Relaxed structures from a DFT study of tailed-C7 adsorbed on Ru(10-15)

They can include metastable forms and reference structures, such as a clean host or a free molecule. Learned potentials proposed many of the starting structures, and made any amorphous part.

A slab (C7Ru80), relaxed in rev-vdW-DF2 with the first 40 atoms held:
87
Lattice="12.5651 0 0 -1.1695 10.7792 0 0 0 22.5" pbc="T T F"
Ru 6.883 0.747 6
Ru 6.591 3.442 6
Ru 6.299 6.136 6
Ru 6.006 8.831 6
Ru 0.308 0.034 6.134
Ru 0.016 2.728 6.134
Ru -0.276 5.423 6.134
Ru -0.569 8.118 6.134
Ru 4.544 1.856 6.804
Ru 4.252 4.551 6.804
Ru 3.96 7.246 6.804
Ru 3.667 9.941 6.804
Ru 10.535 1.143 6.937
Ru 10.242 3.838 6.937
Ru 9.95 6.533 6.937
Ru 9.657 9.227 6.937
Ru 2.498 0.271 7.607
Ru 2.205 2.966 7.607
Ru 1.913 5.661 7.607
Ru 1.621 8.355 7.607
Ru 8.196 2.252 7.741
Ru 7.903 4.947 7.741
Ru 7.611 7.642 7.741
Ru 7.318 10.337 7.741
Ru 0.159 1.381 8.411
Ru -0.134 4.075 8.411
Ru -0.426 6.77 8.411
Ru -0.718 9.465 8.411
Ru 6.149 0.667 8.544
Ru 5.857 3.362 8.544
Ru 5.564 6.057 8.544
Ru 5.272 8.752 8.544
Ru 10.385 2.49 9.214
Ru 10.092 5.185 9.214
Ru 9.8 7.88 9.214
Ru 9.508 10.574 9.214
Ru 3.81 1.777 9.348
Ru 3.518 4.471 9.348
Ru 3.225 7.166 9.348
Ru 2.933 9.861 9.348
Ru 8.341 0.905 10.021
Ru 8.042 3.593 10.037
Ru 7.78 6.297 9.95
Ru 7.455 8.994 10.038
Ru 1.781 0.194 10.122
Ru 1.473 2.887 10.117
Ru 1.176 5.582 10.126
Ru 0.876 8.272 10.126
Ru 5.993 2.013 10.805
Ru 5.667 4.646 10.779
Ru 5.363 7.459 10.777
Ru 5.117 10.099 10.803
Ru 11.963 1.298 10.939
Ru 11.686 3.987 10.933
Ru 11.095 9.393 10.934
Ru 11.408 6.691 10.961
Ru 3.628 3.092 11.61
Ru 3.333 5.815 11.647
Ru 3.028 8.533 11.614
Ru 3.96 0.435 11.679
Ru 9.641 2.384 11.73
Ru 9.316 5.077 11.72
Ru 9.018 7.817 11.719
Ru 8.755 10.519 11.733
Ru 1.546 1.524 12.337
Ru 1.296 4.231 12.328
Ru 6.893 6.203 12.309
Ru 1.047 6.926 12.341
Ru 0.694 9.631 12.335
Ru 7.56 0.821 12.479
Ru 7.337 3.566 12.629
Ru 6.762 8.876 12.628
Ru 11.908 2.64 13.093
Ru 11.015 10.757 13.095
Ru 5.344 1.968 13.248
Ru 11.599 5.262 13.15
Ru 11.291 8.127 13.152
Ru 4.468 10.006 13.244
Ru 5.018 4.649 13.295
Ru 4.727 7.316 13.298
C 8.299 5.044 13.935
C 9.695 5.275 13.916
C 8.019 7.638 13.933
C 9.432 7.708 13.913
C 10.268 6.568 14.117
C 6.022 6.109 14.273
C 7.464 6.266 14.3

A slab (C7Ru80), relaxed in rev-vdW-DF2 with the first 40 atoms held:
87
Lattice="12.5651 0 0 -1.1695 10.7792 0 0 0 22.5" pbc="T T F"
Ru 6.883 0.747 6
Ru 6.591 3.442 6
Ru 6.299 6.136 6
Ru 6.006 8.831 6
Ru 0.308 0.034 6.134
Ru 0.016 2.728 6.134
Ru -0.276 5.423 6.134
Ru -0.569 8.118 6.134
Ru 4.544 1.856 6.804
Ru 4.252 4.551 6.804
Ru 3.96 7.246 6.804
Ru 3.667 9.941 6.804
Ru 10.535 1.143 6.937
Ru 10.242 3.838 6.937
Ru 9.95 6.533 6.937
Ru 9.657 9.227 6.937
Ru 2.498 0.271 7.607
Ru 2.205 2.966 7.607
Ru 1.913 5.661 7.607
Ru 1.621 8.355 7.607
Ru 8.196 2.252 7.741
Ru 7.903 4.947 7.741
Ru 7.611 7.642 7.741
Ru 7.318 10.337 7.741
Ru 0.159 1.381 8.411
Ru -0.134 4.075 8.411
Ru -0.426 6.77 8.411
Ru -0.718 9.465 8.411
Ru 6.149 0.667 8.544
Ru 5.857 3.362 8.544
Ru 5.564 6.057 8.544
Ru 5.272 8.752 8.544
Ru 10.385 2.49 9.214
Ru 10.092 5.185 9.214
Ru 9.8 7.88 9.214
Ru 9.508 10.574 9.214
Ru 3.81 1.777 9.348
Ru 3.518 4.471 9.348
Ru 3.225 7.166 9.348
Ru 2.933 9.861 9.348
Ru 8.348 0.894 10.005
Ru 8.067 3.602 10.017
Ru 7.762 6.289 10.009
Ru 7.471 8.988 10.018
Ru 1.768 0.212 10.091
Ru 1.472 2.891 10.112
Ru 1.187 5.56 10.087
Ru 0.894 8.319 10.077
Ru 6.021 2.006 10.79
Ru 5.703 4.693 10.825
Ru 5.404 7.403 10.79
Ru 5.101 10.09 10.83
Ru 11.958 1.308 10.924
Ru 11.668 4.018 10.939
Ru 11.059 9.387 10.925
Ru 11.348 6.674 10.963
Ru 3.925 0.424 11.641
Ru 3.641 3.062 11.623
Ru 3.375 5.794 11.613
Ru 9.005 7.788 11.744
Ru 3.063 8.502 11.674
Ru 8.743 10.486 11.746
Ru 9.619 2.405 11.756
Ru 9.34 5.095 11.753
Ru 1.546 1.535 12.318
Ru 0.949 6.977 12.253
Ru 0.636 9.713 12.34
Ru 1.378 4.15 12.377
Ru 7.581 0.823 12.478
Ru 7.299 3.482 12.474
Ru 6.981 6.139 12.485
Ru 6.686 8.946 12.493
Ru 11.888 2.682 13.076
Ru 11.302 8.075 13.136
Ru 10.953 10.768 13.08
Ru 5.337 1.899 13.221
Ru 11.8 5.348 13.238
Ru 4.918 4.573 13.277
Ru 4.89 7.287 13.309
Ru 4.374 9.987 13.315
C 2.876 4.986 13.515
C 1.495 8.721 13.85
C 2.919 8.534 14.036
C 0.495 7.736 14.222
C 2.33 6.108 14.284
C 0.876 6.338 14.315
C 3.273 7.202 14.424

A slab (C7Ru80), relaxed in rev-vdW-DF2 with the first 40 atoms held:
87
Lattice="12.5651 0 0 -1.1695 10.7792 0 0 0 22.5" pbc="T T F"
Ru 6.883 0.747 6
Ru 6.591 3.442 6
Ru 6.299 6.136 6
Ru 6.006 8.831 6
Ru 0.308 0.034 6.134
Ru 0.016 2.728 6.134
Ru -0.276 5.423 6.134
Ru -0.569 8.118 6.134
Ru 4.544 1.856 6.804
Ru 4.252 4.551 6.804
Ru 3.96 7.246 6.804
Ru 3.667 9.941 6.804
Ru 10.535 1.143 6.937
Ru 10.242 3.838 6.937
Ru 9.95 6.533 6.937
Ru 9.657 9.227 6.937
Ru 2.498 0.271 7.607
Ru 2.205 2.966 7.607
Ru 1.913 5.661 7.607
Ru 1.621 8.355 7.607
Ru 8.196 2.252 7.741
Ru 7.903 4.947 7.741
Ru 7.611 7.642 7.741
Ru 7.318 10.337 7.741
Ru 0.159 1.381 8.411
Ru -0.134 4.075 8.411
Ru -0.426 6.77 8.411
Ru -0.718 9.465 8.411
Ru 6.149 0.667 8.544
Ru 5.857 3.362 8.544
Ru 5.564 6.057 8.544
Ru 5.272 8.752 8.544
Ru 10.385 2.49 9.214
Ru 10.092 5.185 9.214
Ru 9.8 7.88 9.214
Ru 9.508 10.574 9.214
Ru 3.81 1.777 9.348
Ru 3.518 4.471 9.348
Ru 3.225 7.166 9.348
Ru 2.933 9.861 9.348
Ru 7.791 6.301 9.934
Ru 8.359 0.904 10.023
Ru 8.046 3.584 10.02
Ru 7.446 8.997 9.997
Ru 1.773 0.187 10.118
Ru 1.478 2.888 10.119
Ru 1.194 5.582 10.136
Ru 0.892 8.276 10.133
Ru 5.967 2.025 10.785
Ru 5.655 4.654 10.787
Ru 5.348 7.448 10.763
Ru 5.109 10.123 10.782
Ru 11.69 3.986 10.947
Ru 11.968 1.275 10.956
Ru 11.399 6.677 10.951
Ru 11.129 9.378 10.957
Ru 3.648 3.134 11.647
Ru 3.932 0.446 11.662
Ru 9.65 2.378 11.738
Ru 9.326 5.089 11.711
Ru 3.358 5.807 11.692
Ru 3.047 8.495 11.665
Ru 9.055 7.776 11.78
Ru 8.765 10.51 11.831
Ru 1.574 1.526 12.335
Ru 1.312 4.209 12.338
Ru 6.933 6.22 12.277
Ru 0.751 9.642 12.345
Ru 0.988 6.915 12.362
Ru 7.521 0.893 12.468
Ru 6.567 8.976 12.514
Ru 7.383 3.515 12.585
Ru 11.92 2.633 13.098
Ru 11.521 5.291 13.116
Ru 11.33 7.987 13.123
Ru 11.075 10.747 13.124
Ru 5.337 1.982 13.243
Ru 4.405 10.089 13.243
Ru 4.828 7.358 13.3
C 8.391 9.138 13.281
Ru 5.209 4.724 13.367
C 9.535 5.614 13.811
C 8.231 4.966 13.877
C 9.595 7.072 13.867
C 8.366 7.853 13.998
C 7.026 7.165 14.207
C 7.019 5.708 14.27

A slab (C7Ru80), relaxed in rev-vdW-DF2 with the first 40 atoms held:
87
Lattice="12.5651 0 0 -1.1695 10.7792 0 0 0 22.5" pbc="T T F"
Ru 6.883 0.747 6
Ru 6.591 3.442 6
Ru 6.299 6.136 6
Ru 6.006 8.831 6
Ru 0.308 0.034 6.134
Ru 0.016 2.728 6.134
Ru -0.276 5.423 6.134
Ru -0.569 8.118 6.134
Ru 4.544 1.856 6.804
Ru 4.252 4.551 6.804
Ru 3.96 7.246 6.804
Ru 3.667 9.941 6.804
Ru 10.535 1.143 6.937
Ru 10.242 3.838 6.937
Ru 9.95 6.533 6.937
Ru 9.657 9.227 6.937
Ru 2.498 0.271 7.607
Ru 2.205 2.966 7.607
Ru 1.913 5.661 7.607
Ru 1.621 8.355 7.607
Ru 8.196 2.252 7.741
Ru 7.903 4.947 7.741
Ru 7.611 7.642 7.741
Ru 7.318 10.337 7.741
Ru 0.159 1.381 8.411
Ru -0.134 4.075 8.411
Ru -0.426 6.77 8.411
Ru -0.718 9.465 8.411
Ru 6.149 0.667 8.544
Ru 5.857 3.362 8.544
Ru 5.564 6.057 8.544
Ru 5.272 8.752 8.544
Ru 10.385 2.49 9.214
Ru 10.092 5.185 9.214
Ru 9.8 7.88 9.214
Ru 9.508 10.574 9.214
Ru 3.81 1.777 9.348
Ru 3.518 4.471 9.348
Ru 3.225 7.166 9.348
Ru 2.933 9.861 9.348
Ru 8.342 0.915 10.014
Ru 8.055 3.612 10.021
Ru 7.458 8.994 10.017
Ru 1.766 0.183 10.113
Ru 1.473 2.871 10.107
Ru 1.19 5.565 10.118
Ru 7.767 6.286 10.055
Ru 0.883 8.263 10.112
Ru 5.998 2.027 10.803
Ru 5.704 4.703 10.78
Ru 5.409 7.391 10.8
Ru 5.096 10.141 10.768
Ru 11.96 1.296 10.936
Ru 11.696 3.984 10.944
Ru 11.108 9.405 10.944
Ru 11.401 6.686 10.952
Ru 3.916 0.44 11.627
Ru 3.645 3.126 11.632
Ru 3.356 5.808 11.618
Ru 3.034 8.522 11.627
Ru 9.635 2.404 11.725
Ru 9.008 7.79 11.796
Ru 8.745 10.546 11.776
Ru 9.341 5.085 11.906
Ru 1.578 1.508 12.333
Ru 1.38 4.162 12.321
Ru 1.07 6.897 12.328
Ru 0.746 9.627 12.326
Ru 7.514 0.879 12.478
Ru 7.231 3.528 12.492
Ru 6.482 8.946 12.515
Ru 6.941 6.267 12.608
Ru 11.952 2.639 13.099
Ru 11.695 5.283 13.106
Ru 11.507 7.989 13.135
Ru 5.289 1.965 13.234
Ru 5.007 4.651 13.232
Ru 4.626 7.336 13.244
Ru 4.37 10.06 13.23
Ru 11.049 10.744 13.213
C 9.945 5.759 13.707
C 8.084 8.826 13.651
C 9.159 9.75 13.732
C 8.199 7.422 13.85
C 9.487 6.963 14.34
C 10.306 9.311 14.472
C 10.442 7.946 14.8

A slab (C7Ru80), relaxed in rev-vdW-DF2 with the first 40 atoms held:
87
Lattice="12.5651 0 0 -1.1695 10.7792 0 0 0 22.5" pbc="T T F"
Ru 6.883 0.747 6
Ru 6.591 3.442 6
Ru 6.299 6.136 6
Ru 6.006 8.831 6
Ru 0.308 0.034 6.134
Ru 0.016 2.728 6.134
Ru -0.276 5.423 6.134
Ru -0.569 8.118 6.134
Ru 4.544 1.856 6.804
Ru 4.252 4.551 6.804
Ru 3.96 7.246 6.804
Ru 3.667 9.941 6.804
Ru 10.535 1.143 6.937
Ru 10.242 3.838 6.937
Ru 9.95 6.533 6.937
Ru 9.657 9.227 6.937
Ru 2.498 0.271 7.607
Ru 2.205 2.966 7.607
Ru 1.913 5.661 7.607
Ru 1.621 8.355 7.607
Ru 8.196 2.252 7.741
Ru 7.903 4.947 7.741
Ru 7.611 7.642 7.741
Ru 7.318 10.337 7.741
Ru 0.159 1.381 8.411
Ru -0.134 4.075 8.411
Ru -0.426 6.77 8.411
Ru -0.718 9.465 8.411
Ru 6.149 0.667 8.544
Ru 5.857 3.362 8.544
Ru 5.564 6.057 8.544
Ru 5.272 8.752 8.544
Ru 10.385 2.49 9.214
Ru 10.092 5.185 9.214
Ru 9.8 7.88 9.214
Ru 9.508 10.574 9.214
Ru 3.81 1.777 9.348
Ru 3.518 4.471 9.348
Ru 3.225 7.166 9.348
Ru 2.933 9.861 9.348
Ru 7.768 6.292 9.944
Ru 8.344 0.906 10.024
Ru 8.04 3.59 10.038
Ru 7.463 8.996 10.037
Ru 1.763 0.186 10.117
Ru 1.484 2.876 10.114
Ru 1.187 5.575 10.122
Ru 0.893 8.284 10.116
Ru 5.995 1.992 10.786
Ru 5.691 4.661 10.773
Ru 5.386 7.446 10.785
Ru 5.123 10.095 10.796
Ru 11.71 4.013 10.925
Ru 11.399 6.718 10.934
Ru 11.964 1.332 10.964
Ru 11.084 9.396 10.961
Ru 3.34 5.829 11.626
Ru 3.927 0.416 11.666
Ru 3.635 3.115 11.653
Ru 9.018 7.793 11.733
Ru 3.064 8.514 11.665
Ru 8.755 10.519 11.739
Ru 9.613 2.4 11.842
Ru 9.368 5.078 11.794
Ru 1.612 1.51 12.329
Ru 1.342 4.194 12.328
Ru 6.872 6.193 12.347
Ru 1.038 6.941 12.327
Ru 0.689 9.638 12.343
Ru 7.544 0.801 12.485
Ru 7.17 3.528 12.597
Ru 6.752 8.846 12.633
Ru 12.205 0.015 13.1
Ru 11.854 2.713 13.137
Ru 11.723 5.425 13.088
Ru 11.258 8.066 13.117
Ru 5.287 1.897 13.236
Ru 4.925 4.639 13.237
Ru 4.448 10.023 13.238
Ru 4.702 7.305 13.263
C 10.061 3.717 13.404
C 10.004 6.105 13.933
C 9.384 7.391 13.856
C 9.29 4.834 13.995
C 7.828 4.938 14.048
C 7.931 7.51 13.954
C 7.278 6.236 14.282
